Relaxed structures: Be4SeTe3

Hydrostatic pressure was applied to Be4SeTe3. The atoms and the lattice relaxed at each pressure.

Be4SeTe3 (P-4m2), relaxed in r2SCAN (VASP):
{"group": "P-4m2", "cell": {"a": 3.925, "c": 11.052}, "sites": [["Be", "2g", 0, 0.5, 0.13], ["Be", "2g", 0, 0.5, 0.6102], ["Se", "1d", 0, 0, 0.5], ["Te", "1a", 0, 0, 0], ["Te", "2f", 0.5, 0.5, 0.2596]]}

Be4SeTe3 (P-4m2), relaxed in LDA (GPAW):
{"group": "P-4m2", "cell": {"a": 3.854, "c": 10.847}, "sites": [["Be", "2g", 0, 0.5, 0.1299], ["Be", "2g", 0, 0.5, 0.6101], ["Se", "1d", 0, 0, 0.5], ["Te", "1a", 0, 0, 0], ["Te", "2f", 0.5, 0.5, 0.2594]]}

Be4SeTe3 (P-4m2), relaxed in mBEEF (VASP):
{"group": "P-4m2", "cell": {"a": 3.906, "c": 11.008}, "sites": [["Be", "2g", 0, 0.5, 0.1297], ["Be", "2g", 0, 0.5, 0.611], ["Se", "1d", 0, 0, 0.5], ["Te", "1a", 0, 0, 0], ["Te", "2f", 0.5, 0.5, 0.259]]}

Be4SeTe3 (P-4m2), relaxed in HSE06 (VASP):
{"group": "P-4m2", "cell": {"a": 3.901, "c": 11.001}, "sites": [["Be", "2g", 0, 0.5, 0.1298], ["Be", "2g", 0, 0.5, 0.6103], ["Se", "1d", 0, 0, 0.5], ["Te", "1a", 0, 0, 0], ["Te", "2f", 0.5, 0.5, 0.2594]]}

Be4SeTe3 (P-4m2), at 2 GPa, relaxed in r2SCAN (VASP):
{"group": "P-4m2", "cell": {"a": 3.887, "c": 10.941}, "sites": [["Be", "2g", 0, 0.5, 0.13], ["Be", "2g", 0, 0.5, 0.6099], ["Se", "1d", 0, 0, 0.5], ["Te", "1a", 0, 0, 0], ["Te", "2f", 0.5, 0.5, 0.2597]]}

Be4SeTe3 (P-4m2), at 2 GPa, relaxed in PBEsol (VASP):
{"group": "P-4m2", "cell": {"a": 3.856, "c": 10.848}, "sites": [["Be", "2g", 0, 0.5, 0.13], ["Be", "2g", 0, 0.5, 0.6096], ["Se", "1d", 0, 0, 0.5], ["Te", "1a", 0, 0, 0], ["Te", "2f", 0.5, 0.5, 0.2597]]}

Be4SeTe3 (P-4m2), at 2 GPa, relaxed in LDA (GPAW):
{"group": "P-4m2", "cell": {"a": 3.819, "c": 10.744}, "sites": [["Be", "2g", 0, 0.5, 0.1299], ["Be", "2g", 0, 0.5, 0.6098], ["Se", "1d", 0, 0, 0.5], ["Te", "1a", 0, 0, 0], ["Te", "2f", 0.5, 0.5, 0.2595]]}

Be4SeTe3 (P-4m2), at 2 GPa, relaxed in mBEEF (VASP):
{"group": "P-4m2", "cell": {"a": 3.868, "c": 10.9}, "sites": [["Be", "2g", 0, 0.5, 0.1297], ["Be", "2g", 0, 0.5, 0.6106], ["Se", "1d", 0, 0, 0.5], ["Te", "1a", 0, 0, 0], ["Te", "2f", 0.5, 0.5, 0.2591]]}

Be4SeTe3 (P-4m2), at 2 GPa, relaxed in HSE06 (VASP):
{"group": "P-4m2", "cell": {"a": 3.864, "c": 10.893}, "sites": [["Be", "2g", 0, 0.5, 0.1299], ["Be", "2g", 0, 0.5, 0.61], ["Se", "1d", 0, 0, 0.5], ["Te", "1a", 0, 0, 0], ["Te", "2f", 0.5, 0.5, 0.2594]]}

Be4SeTe3 (P-4m2), at 4 GPa, relaxed in r2SCAN (VASP):
{"group": "P-4m2", "cell": {"a": 3.853, "c": 10.842}, "sites": [["Be", "2g", 0, 0.5, 0.13], ["Be", "2g", 0, 0.5, 0.6096], ["Se", "1d", 0, 0, 0.5], ["Te", "1a", 0, 0, 0], ["Te", "2f", 0.5, 0.5, 0.2597]]}

Be4SeTe3 (P-4m2), at 4 GPa, relaxed in PBEsol (VASP):
{"group": "P-4m2", "cell": {"a": 3.822, "c": 10.75}, "sites": [["Be", "2g", 0, 0.5, 0.13], ["Be", "2g", 0, 0.5, 0.6093], ["Se", "1d", 0, 0, 0.5], ["Te", "1a", 0, 0, 0], ["Te", "2f", 0.5, 0.5, 0.2598]]}

Be4SeTe3 (P-4m2), at 4 GPa, relaxed in LDA (GPAW):
{"group": "P-4m2", "cell": {"a": 3.787, "c": 10.652}, "sites": [["Be", "2g", 0, 0.5, 0.13], ["Be", "2g", 0, 0.5, 0.6096], ["Se", "1d", 0, 0, 0.5], ["Te", "1a", 0, 0, 0], ["Te", "2f", 0.5, 0.5, 0.2596]]}

Be4SeTe3 (P-4m2), at 4 GPa, relaxed in mBEEF (VASP):
{"group": "P-4m2", "cell": {"a": 3.834, "c": 10.802}, "sites": [["Be", "2g", 0, 0.5, 0.1298], ["Be", "2g", 0, 0.5, 0.6103], ["Se", "1d", 0, 0, 0.5], ["Te", "1a", 0, 0, 0], ["Te", "2f", 0.5, 0.5, 0.2592]]}

Be4SeTe3 (P-4m2), at 4 GPa, relaxed in HSE06 (VASP):
{"group": "P-4m2", "cell": {"a": 3.83, "c": 10.797}, "sites": [["Be", "2g", 0, 0.5, 0.1299], ["Be", "2g", 0, 0.5, 0.6097], ["Se", "1d", 0, 0, 0.5], ["Te", "1a", 0, 0, 0], ["Te", "2f", 0.5, 0.5, 0.2595]]}

Be4SeTe3 (P-4m2), at 6 GPa, relaxed in r2SCAN (VASP):
{"group": "P-4m2", "cell": {"a": 3.823, "c": 10.752}, "sites": [["Be", "2g", 0, 0.5, 0.1301], ["Be", "2g", 0, 0.5, 0.6094], ["Se", "1d", 0, 0, 0.5], ["Te", "1a", 0, 0, 0], ["Te", "2f", 0.5, 0.5, 0.2598]]}

Be4SeTe3 (P-4m2), at 6 GPa, relaxed in PBEsol (VASP):
{"group": "P-4m2", "cell": {"a": 3.792, "c": 10.661}, "sites": [["Be", "2g", 0, 0.5, 0.1301], ["Be", "2g", 0, 0.5, 0.6091], ["Se", "1d", 0, 0, 0.5], ["Te", "1a", 0, 0, 0], ["Te", "2f", 0.5, 0.5, 0.2599]]}

Be4SeTe3 (P-4m2), at 6 GPa, relaxed in LDA (GPAW):
{"group": "P-4m2", "cell": {"a": 3.759, "c": 10.569}, "sites": [["Be", "2g", 0, 0.5, 0.13], ["Be", "2g", 0, 0.5, 0.6094], ["Se", "1d", 0, 0, 0.5], ["Te", "1a", 0, 0, 0], ["Te", "2f", 0.5, 0.5, 0.2597]]}

Be4SeTe3 (P-4m2), at 6 GPa, relaxed in mBEEF (VASP):
{"group": "P-4m2", "cell": {"a": 3.804, "c": 10.715}, "sites": [["Be", "2g", 0, 0.5, 0.1298], ["Be", "2g", 0, 0.5, 0.61], ["Se", "1d", 0, 0, 0.5], ["Te", "1a", 0, 0, 0], ["Te", "2f", 0.5, 0.5, 0.2593]]}

Be4SeTe3 (P-4m2), at 6 GPa, relaxed in HSE06 (VASP):
{"group": "P-4m2", "cell": {"a": 3.8, "c": 10.71}, "sites": [["Be", "2g", 0, 0.5, 0.13], ["Be", "2g", 0, 0.5, 0.6095], ["Se", "1d", 0, 0, 0.5], ["Te", "1a", 0, 0, 0], ["Te", "2f", 0.5, 0.5, 0.2596]]}
